Relaxed structures: bilayer TaCo2Te2

The layers stand free in vacuum.

One layer alone (4 Co, 2 Ta and 4 Te atoms), relaxed in r2SCAN+rVV10:
10
Lattice="3.2682 0 0 0 6.6607 0 0 0 29.16" pbc="T T F"
Te 2.451 0.658 16.348
Te 0.817 3.988 16.386
Co 2.451 2.711 17.893
Co 2.451 5.266 17.892
Ta 0.817 0.658 18.725
Ta 0.817 3.989 19.438
Co 2.451 1.935 20.27
Co 2.451 6.041 20.269
Te 0.817 0.658 21.776
Te 2.451 3.988 21.815
